Relaxed structures: Fm-3m CaO(100) on Pm-3m BaSnO3(100)

8 cells of CaO(100) on 5 of BaSnO3(100), with [010] along [012]; the film is strained by −3.8% and −3.8% in the plane and +2.1% along its normal. The learned potential PET-MAD placed the film on the substrate, for up to three pairs of terminations. DFT then relaxed up to 6 Å on each side of the interface, with the rest of the substrate held and the rest of the film rigid, and the same atoms of each slab alone.

The interface (25 Ba, 64 Ca, 139 O and 25 Sn atoms), relaxed in r2SCAN+rVV10:
253
Lattice="4.1233 8.2465 0 -8.2465 4.1233 0 0 0 51.84" pbc="T T F"
O -2.065 2.06 6.765
O -6.188 6.183 6.765
O -2.065 6.183 6.765
O 2.059 6.183 6.765
O -2.065 10.307 6.765
Ba -8.245 4.122 6.889
Ba -4.122 4.122 6.889
Ba 0.001 4.122 6.889
Ba -4.122 8.245 6.889
Ba 0.001 8.245 6.889
Sn -2.063 2.059 8.804
O 0 2.06 8.825
O -6.184 4.122 8.826
O -2.061 4.122 8.826
Sn -6.186 6.183 8.804
O -4.123 6.183 8.825
Sn -2.063 6.183 8.804
O 0 6.183 8.825
Sn 2.061 6.183 8.804
O -6.184 8.245 8.826
O -2.061 8.245 8.826
O 2.062 8.245 8.826
O -4.123 10.307 8.825
Sn -2.063 10.306 8.804
O 0 10.307 8.825
O -2.063 2.062 10.875
Ba -4.126 4.12 10.904
Ba -0.003 4.12 10.904
O -6.186 6.185 10.875
O -2.063 6.185 10.875
O 2.061 6.185 10.875
Ba -4.126 8.244 10.904
Ba -0.002 8.244 10.904
Ba 4.121 8.244 10.904
O -2.063 10.309 10.875
O -4.123 2.062 12.938
Sn -2.062 2.062 12.938
O 0 2.062 12.938
O -6.185 4.123 12.938
O -2.062 4.123 12.938
O 2.062 4.123 12.938
Sn -6.185 6.185 12.938
O -4.123 6.185 12.938
Sn -2.062 6.185 12.938
O 0 6.185 12.938
Sn 2.062 6.185 12.938
O -2.062 8.247 12.938
O 2.062 8.246 12.938
O -4.123 10.308 12.938
Sn -2.062 10.308 12.938
Ba 0 0 15
O -2.062 2.062 15
Ba -4.123 4.123 15
Ba 0 4.123 15
O -6.185 6.185 15
O -2.062 6.185 15
O 2.062 6.185 15
Ba -4.123 8.246 15
Ba 0 8.246 15
O -2.062 10.308 15
O -4.123 2.062 17.061
Sn -2.062 2.062 17.061
O 0 2.062 17.061
O -6.185 4.123 17.061
O -2.062 4.123 17.061
O 2.062 4.123 17.061
Sn -6.185 6.185 17.061
O -4.123 6.185 17.061
Sn -2.062 6.185 17.061
O 0 6.185 17.061
Sn 2.062 6.185 17.061
O -2.062 8.247 17.061
O 2.062 8.246 17.061
O -4.123 10.308 17.061
Sn -2.062 10.308 17.061
Ba 0 0 19.123
O -2.062 2.062 19.123
Ba -4.123 4.123 19.123
Ba 0 4.123 19.123
O -6.185 6.185 19.123
O -2.062 6.185 19.123
O 2.062 6.185 19.123
Ba -4.123 8.246 19.123
Ba 0 8.246 19.123
O -2.062 10.308 19.123
O -4.124 6.185 21.097
O 2.062 8.247 21.096
Sn -2.066 2.041 21.186
O -4.129 2.069 21.191
O 0.013 2.054 21.21
O -6.191 4.117 21.191
O -2.069 4.11 21.212
Sn -6.165 6.18 21.185
Sn -2.082 6.19 21.186
O -0.013 6.193 21.211
Sn 2.067 6.205 21.185
O -6.176 8.259 21.21
O -2.055 8.253 21.19
O -4.117 10.303 21.191
Sn -2.061 10.309 21.165
Ba 0 4.123 23.149
O -2.102 1.895 23.244
O -6.02 6.146 23.244
O -2.227 6.228 23.244
O 2.103 6.351 23.244
O -2.06 10.308 23.238
Ba -8.219 4.138 23.278
Ba -4.109 4.097 23.277
Ba -0.028 8.232 23.276
Ba -4.138 8.275 23.278
O 0.098 2.164 25.092
O -1.958 4.027 25.084
O 1.962 4.221 25.091
O -0.096 6.085 25.089
Sn -2.06 10.309 25.231
Sn -1.951 2.012 25.297
Sn -2.113 6.073 25.295
Sn 1.95 6.238 25.296
Sn -6.133 6.298 25.296
O -4.114 2.277 25.433
O -6.399 4.133 25.43
O -1.847 8.24 25.433
O -4.129 10.095 25.431
O -4.123 6.186 25.472
O 2.063 8.247 25.474
Ca 0 4.122 26.793
O -1.337 2.121 27.361
O -2.001 5.458 27.358
O 1.335 6.124 27.36
O -6.245 6.909 27.362
Ca -3.33 3.148 27.729
Ca -7.278 4.913 27.712
Ca -0.971 7.452 27.715
Ca -4.916 9.213 27.711
Ca -4.123 6.18 27.933
Ca 2.062 8.244 27.935
O -5.218 4.144 28.231
O -3.033 8.219 28.232
O 0.023 9.335 28.233
O -4.148 11.275 28.231
Ca -2.064 10.305 28.334
Ca -1.043 2.099 30.414
O -3.06 3.143 30.406
O -7.27 5.186 30.413
Ca -2.023 5.164 30.415
Ca 1.042 6.143 30.412
O -4.125 6.182 30.403
Ca -6.226 7.202 30.41
O -0.979 7.18 30.413
O 2.061 8.245 30.404
O -5.189 9.222 30.413
O -0.002 4.121 30.479
Ca -5.161 4.156 30.48
Ca -3.09 8.209 30.48
Ca 0.033 9.278 30.481
Ca -4.16 11.332 30.48
O -2.063 10.306 30.554
O -1.032 2.059 32.881
Ca -3.094 3.09 32.881
O -5.156 4.121 32.881
Ca -0.002 4.121 32.881
Ca -7.217 5.152 32.881
O -2.063 5.152 32.881
Ca -4.125 6.183 32.881
O 1.029 6.183 32.881
O -6.186 7.214 32.881
Ca -1.032 7.214 32.881
O -3.094 8.244 32.881
Ca 2.06 8.244 32.881
Ca -5.156 9.275 32.881
O -0.002 9.275 32.881
Ca -2.063 10.306 32.881
O -4.125 11.337 32.881
Ca -1.032 2.059 35.329
O -3.094 3.09 35.329
Ca -5.156 4.121 35.329
O -0.002 4.121 35.329
O -7.217 5.152 35.329
Ca -2.063 5.152 35.329
O -4.125 6.183 35.329
Ca 1.029 6.183 35.329
Ca -6.186 7.214 35.329
O -1.032 7.214 35.329
Ca -3.094 8.244 35.329
O 2.06 8.244 35.329
O -5.156 9.275 35.329
Ca -0.002 9.275 35.329
O -2.063 10.306 35.329
Ca -4.125 11.337 35.329
O -1.032 2.059 37.776
Ca -3.094 3.09 37.776
O -5.156 4.121 37.776
Ca -0.002 4.121 37.776
Ca -7.217 5.152 37.776
O -2.063 5.152 37.776
Ca -4.125 6.183 37.776
O 1.029 6.183 37.776
O -6.186 7.214 37.776
Ca -1.032 7.214 37.776
O -3.094 8.244 37.776
Ca 2.06 8.244 37.776
Ca -5.156 9.275 37.776
O -0.002 9.275 37.776
Ca -2.063 10.306 37.776
O -4.125 11.337 37.776
Ca -1.032 2.059 40.224
O -3.094 3.09 40.224
Ca -5.156 4.121 40.224
O -0.002 4.121 40.224
O -7.217 5.152 40.224
Ca -2.063 5.152 40.224
O -4.125 6.183 40.224
Ca 1.029 6.183 40.224
Ca -6.186 7.214 40.224
O -1.032 7.214 40.224
Ca -3.094 8.244 40.224
O 2.06 8.244 40.224
O -5.156 9.275 40.224
Ca -0.002 9.275 40.224
O -2.063 10.306 40.224
Ca -4.125 11.337 40.224
O -1.032 2.06 42.646
O -5.155 4.122 42.646
O -2.062 5.153 42.646
O 1.03 6.183 42.646
O -6.186 7.214 42.646
O -3.093 8.245 42.646
O -0.001 9.276 42.646
O -4.124 11.338 42.646
Ca -3.09 3.091 42.663
Ca 0.002 4.122 42.663
Ca -7.214 5.153 42.663
Ca -4.121 6.184 42.663
Ca -1.029 7.215 42.663
Ca 2.064 8.245 42.663
Ca -5.152 9.276 42.663
Ca -2.06 10.307 42.663
O -3.093 3.088 45.045
O -0.001 4.119 45.045
O -7.216 5.15 45.045
O -4.124 6.181 45.045
O -1.032 7.212 45.045
O 2.061 8.242 45.045
O -5.155 9.273 45.045
O -2.062 10.304 45.045
Ca -1.03 2.057 45.092
Ca -5.154 4.119 45.092
Ca -2.061 5.15 45.092
Ca 1.031 6.181 45.092
Ca -6.184 7.212 45.092
Ca -3.092 8.242 45.092
Ca 0 9.273 45.092
Ca -4.123 11.335 45.092

The strained slab of Fm-3m CaO(100) alone (64 Ca and 64 O atoms), relaxed in r2SCAN+rVV10:
128
Lattice="4.1233 8.2465 0 -8.2465 4.1233 0 0 0 30.24" pbc="T T F"
O -1.033 2.06 6.625
Ca -3.094 3.09 6.596
O -5.156 4.121 6.624
Ca -0.002 4.121 6.597
Ca -7.217 5.152 6.596
O -2.063 5.152 6.625
Ca -4.125 6.183 6.597
O 1.029 6.183 6.625
O -6.187 7.214 6.625
Ca -1.032 7.213 6.597
O -3.094 8.245 6.625
Ca 2.06 8.245 6.597
Ca -5.156 9.275 6.597
O -0.002 9.275 6.625
Ca -2.063 10.306 6.595
O -4.125 11.337 6.625
Ca -1.033 2.06 9.014
O -3.095 3.091 9.002
Ca -5.156 4.121 9.013
O -0.002 4.122 9.002
O -7.218 5.152 9.002
Ca -2.064 5.152 9.014
O -4.125 6.183 9.002
Ca 1.029 6.183 9.014
Ca -6.187 7.214 9.014
O -1.033 7.214 9.002
Ca -3.095 8.245 9.014
O 2.06 8.245 9.002
O -5.156 9.276 9.002
Ca -0.002 9.276 9.014
O -2.064 10.307 9.002
Ca -4.125 11.337 9.014
O -1.033 2.061 11.446
Ca -3.095 3.092 11.446
O -5.156 4.122 11.446
Ca -0.002 4.122 11.446
Ca -7.218 5.153 11.446
O -2.064 5.153 11.446
Ca -4.126 6.184 11.446
O 1.029 6.184 11.446
O -6.187 7.215 11.446
Ca -1.033 7.215 11.446
O -3.095 8.246 11.446
Ca 2.059 8.246 11.446
Ca -5.156 9.277 11.446
O -0.002 9.277 11.446
Ca -2.064 10.307 11.446
O -4.126 11.338 11.446
Ca -1.033 2.061 13.894
O -3.095 3.092 13.894
Ca -5.156 4.122 13.894
O -0.002 4.122 13.894
O -7.218 5.153 13.894
Ca -2.064 5.153 13.894
O -4.126 6.184 13.894
Ca 1.029 6.184 13.894
Ca -6.187 7.215 13.894
O -1.033 7.215 13.894
Ca -3.095 8.246 13.894
O 2.059 8.246 13.894
O -5.156 9.277 13.894
Ca -0.002 9.277 13.894
O -2.064 10.307 13.894
Ca -4.126 11.338 13.894
O -1.033 2.061 16.342
Ca -3.095 3.092 16.342
O -5.156 4.122 16.342
Ca -0.002 4.122 16.342
Ca -7.218 5.153 16.342
O -2.064 5.153 16.342
Ca -4.126 6.184 16.342
O 1.029 6.184 16.342
O -6.187 7.215 16.342
Ca -1.033 7.215 16.342
O -3.095 8.246 16.342
Ca 2.059 8.246 16.342
Ca -5.156 9.277 16.342
O -0.002 9.277 16.342
Ca -2.064 10.307 16.342
O -4.126 11.338 16.342
Ca -1.033 2.061 18.79
O -3.095 3.092 18.79
Ca -5.156 4.122 18.79
O -0.002 4.122 18.79
O -7.218 5.153 18.79
Ca -2.064 5.153 18.79
O -4.126 6.184 18.79
Ca 1.029 6.184 18.79
Ca -6.187 7.215 18.79
O -1.033 7.215 18.79
Ca -3.095 8.246 18.79
O 2.059 8.246 18.79
O -5.156 9.277 18.79
Ca -0.002 9.277 18.79
O -2.064 10.307 18.79
Ca -4.126 11.338 18.79
O -1.032 2.061 21.211
Ca -3.091 3.093 21.228
O -5.155 4.123 21.211
Ca 0.001 4.123 21.228
Ca -7.214 5.154 21.228
O -2.063 5.154 21.211
Ca -4.122 6.185 21.228
O 1.029 6.185 21.211
O -6.186 7.216 21.211
Ca -1.029 7.216 21.228
O -3.094 8.246 21.211
Ca 2.063 8.247 21.228
Ca -5.153 9.277 21.228
O -0.001 9.277 21.211
Ca -2.06 10.308 21.228
O -4.125 11.339 21.211
O -3.094 3.09 23.61
O -0.001 4.12 23.61
O -7.217 5.151 23.61
O -4.125 6.182 23.61
O -1.032 7.213 23.61
O 2.06 8.244 23.61
O -5.155 9.274 23.61
O -2.063 10.305 23.61
Ca -1.031 2.059 23.657
Ca -5.154 4.12 23.657
Ca -2.062 5.151 23.657
Ca 1.031 6.182 23.657
Ca -6.185 7.213 23.657
Ca -3.093 8.244 23.657
Ca 0 9.274 23.657
Ca -4.124 11.336 23.657

The interface (25 Ba, 64 Ca, 139 O and 25 Sn atoms), relaxed in r2SCAN+rVV10:
253
Lattice="4.1233 8.2465 0 -8.2465 4.1233 0 0 0 51.84" pbc="T T F"
O -0.001 2.059 6.746
O -6.182 4.122 6.746
O -2.059 4.122 6.746
O -4.124 6.182 6.746
O -0.001 6.182 6.746
O -6.182 8.245 6.746
O -2.059 8.245 6.746
O 2.064 8.245 6.746
O -4.124 10.306 6.746
O -0.001 10.306 6.746
Sn -2.063 2.06 6.765
Sn -6.187 6.184 6.765
Sn -2.063 6.184 6.765
Sn 2.06 6.184 6.765
Sn -2.063 10.307 6.765
Ba -4.125 4.12 8.737
Ba -0.002 4.12 8.737
Ba -4.125 8.243 8.737
Ba -0.002 8.243 8.737
Ba 4.122 8.243 8.737
O -2.062 2.061 8.791
O -6.185 6.184 8.791
O -2.062 6.184 8.791
O 2.062 6.184 8.791
O -2.062 10.307 8.791
O -4.123 2.061 10.847
O 0.001 2.061 10.847
O -6.183 4.122 10.848
O -2.059 4.122 10.848
O -4.123 6.184 10.847
O 0.001 6.184 10.847
O -6.183 8.245 10.848
O -2.059 8.245 10.848
O 2.064 8.245 10.848
O -4.122 10.308 10.847
Sn -2.061 2.06 10.853
Sn -6.184 6.183 10.853
Sn -2.061 6.183 10.853
Sn 2.062 6.183 10.853
Sn -2.061 10.306 10.853
Ba 0 0 12.908
O -2.062 2.062 12.908
Ba -4.123 4.123 12.908
Ba 0 4.123 12.908
O -6.185 6.185 12.908
O -2.062 6.185 12.908
O 2.062 6.185 12.908
Ba -4.123 8.246 12.908
Ba 0 8.246 12.908
O -2.062 10.308 12.908
O -4.123 2.062 14.969
Sn -2.062 2.062 14.969
O 0 2.062 14.969
O -6.185 4.123 14.969
O -2.062 4.123 14.969
O 2.062 4.123 14.969
Sn -6.185 6.185 14.969
O -4.123 6.185 14.969
Sn -2.062 6.185 14.969
O 0 6.185 14.969
Sn 2.062 6.185 14.969
O -2.062 8.247 14.969
O 2.062 8.246 14.969
O -4.123 10.308 14.969
Sn -2.062 10.308 14.969
Ba 0 0 17.031
O -2.062 2.062 17.031
Ba -4.123 4.123 17.031
Ba 0 4.123 17.031
O -6.185 6.185 17.031
O -2.062 6.185 17.031
O 2.062 6.185 17.031
Ba -4.123 8.246 17.031
Ba 0 8.246 17.031
O -2.062 10.308 17.031
O -4.123 2.062 19.092
Sn -2.062 2.062 19.092
O 0 2.062 19.092
O -6.185 4.123 19.092
O -2.062 4.123 19.092
O 2.062 4.123 19.092
Sn -6.185 6.185 19.092
O -4.123 6.185 19.092
Sn -2.062 6.185 19.092
O 0 6.185 19.092
Sn 2.062 6.185 19.092
O -2.062 8.247 19.092
O 2.062 8.246 19.092
O -4.123 10.308 19.092
Sn -2.062 10.308 19.092
O -2.045 2.059 21.147
Ba -4.124 4.123 21.118
Ba -0.001 4.126 21.132
O -6.204 6.188 21.149
O -2.059 6.202 21.148
Ba -4.126 8.245 21.132
Ba 0.003 8.247 21.131
O -2.065 10.29 21.148
Ba -4.122 12.367 21.132
O 2.062 6.184 21.167
O -2.037 4.142 23.15
O 0.019 10.284 23.149
Sn -2.046 2.077 23.225
O -0.002 2.064 23.214
O -6.212 4.103 23.151
O 2.041 4.107 23.23
Sn -6.204 6.171 23.227
O -4.144 6.211 23.151
Sn -2.076 6.201 23.226
O -0.015 6.204 23.227
Sn 2.063 6.184 23.238
O -2.062 8.246 23.213
O 2.083 8.264 23.224
O -4.106 10.285 23.227
Sn -2.047 10.29 23.226
Ba -4.129 4.124 25.042
Ba -0.07 4.182 25.131
Ba -4.172 8.179 25.132
Ba 0.065 8.311 25.131
Ba -4.061 12.313 25.131
O -2.079 2.188 25.282
O -6.178 6.054 25.281
O -2.19 6.17 25.279
O 2.066 6.194 25.253
O -1.934 10.316 25.283
Ca -2.107 2.926 27.769
O -4.163 4.093 27.789
Ca -6.214 5.256 27.797
Ca -3.005 6.148 27.805
Ca -1.211 10.288 27.764
O -1 5.016 28.011
O -5.094 7.258 28.027
O 0.883 9.169 27.99
O -3.212 11.41 28.005
O -0.041 2.024 28.051
O -2.112 8.221 28.051
Ca 1.058 4.089 28.222
Ca -0.047 7.111 28.207
Ca 2.974 8.206 28.205
Ca -4.177 9.318 28.219
O 2.009 6.15 28.323
Ca -4.166 4.087 30.325
O -2.124 3.036 30.427
O -6.209 5.143 30.422
O -3.112 6.134 30.419
O -1.097 10.295 30.428
Ca -0.046 2.026 30.46
O 1.002 4.071 30.505
Ca -1.108 5.072 30.461
Ca -5.15 7.15 30.466
O -0.065 7.168 30.498
Ca -2.106 8.218 30.46
O 3.03 8.231 30.497
O -4.151 9.263 30.504
Ca 0.938 9.278 30.455
Ca -3.103 11.354 30.459
Ca 2.015 6.154 30.585
O -0.045 2.029 32.905
Ca -2.106 3.06 32.905
O -4.168 4.09 32.905
Ca 0.986 4.09 32.905
Ca -6.23 5.121 32.905
O -1.076 5.121 32.905
Ca -3.137 6.152 32.905
O 2.017 6.152 32.905
O -5.199 7.183 32.905
Ca -0.045 7.183 32.905
O -2.106 8.214 32.905
Ca 3.048 8.214 32.905
Ca -4.168 9.245 32.905
O 0.986 9.245 32.905
Ca -1.075 10.275 32.905
O -3.137 11.306 32.905
Ca -0.045 2.029 35.353
O -2.106 3.06 35.353
Ca -4.168 4.09 35.353
O 0.986 4.09 35.353
O -6.23 5.121 35.353
Ca -1.076 5.121 35.353
O -3.137 6.152 35.353
Ca 2.017 6.152 35.353
Ca -5.199 7.183 35.353
O -0.045 7.183 35.353
Ca -2.106 8.214 35.353
O 3.048 8.214 35.353
O -4.168 9.245 35.353
Ca 0.986 9.245 35.353
O -1.075 10.275 35.353
Ca -3.137 11.306 35.353
O -0.045 2.029 37.801
Ca -2.106 3.06 37.801
O -4.168 4.09 37.801
Ca 0.986 4.09 37.801
Ca -6.23 5.121 37.801
O -1.076 5.121 37.801
Ca -3.137 6.152 37.801
O 2.017 6.152 37.801
O -5.199 7.183 37.801
Ca -0.045 7.183 37.801
O -2.106 8.214 37.801
Ca 3.048 8.214 37.801
Ca -4.168 9.245 37.801
O 0.986 9.245 37.801
Ca -1.075 10.275 37.801
O -3.137 11.306 37.801
Ca -0.045 2.029 40.248
O -2.106 3.06 40.248
Ca -4.168 4.09 40.248
O 0.986 4.09 40.248
O -6.23 5.121 40.248
Ca -1.076 5.121 40.248
O -3.137 6.152 40.248
Ca 2.017 6.152 40.248
Ca -5.199 7.183 40.248
O -0.045 7.183 40.248
Ca -2.106 8.214 40.248
O 3.048 8.214 40.248
O -4.168 9.245 40.248
Ca 0.986 9.245 40.248
O -1.075 10.275 40.248
Ca -3.137 11.306 40.248
O -0.044 2.029 42.67
Ca -2.103 3.061 42.687
O -4.167 4.091 42.67
Ca 0.99 4.091 42.687
Ca -6.226 5.122 42.687
O -1.075 5.122 42.67
Ca -3.133 6.153 42.687
O 2.018 6.153 42.67
O -5.198 7.183 42.67
Ca -0.041 7.184 42.687
O -2.106 8.214 42.67
Ca 3.051 8.215 42.687
Ca -4.164 9.245 42.687
O 0.987 9.245 42.67
Ca -1.072 10.276 42.687
O -3.136 11.307 42.67
Ca -0.043 2.027 45.116
O -2.105 3.057 45.069
Ca -4.166 4.088 45.116
O 0.987 4.088 45.069
O -6.229 5.119 45.069
Ca -1.073 5.119 45.116
O -3.136 6.15 45.069
Ca 2.019 6.15 45.116
Ca -5.197 7.181 45.116
O -0.044 7.181 45.069
Ca -2.104 8.211 45.116
O 3.049 8.211 45.069
O -4.167 9.242 45.069
Ca 0.988 9.242 45.116
O -1.075 10.273 45.069
Ca -3.135 11.304 45.116
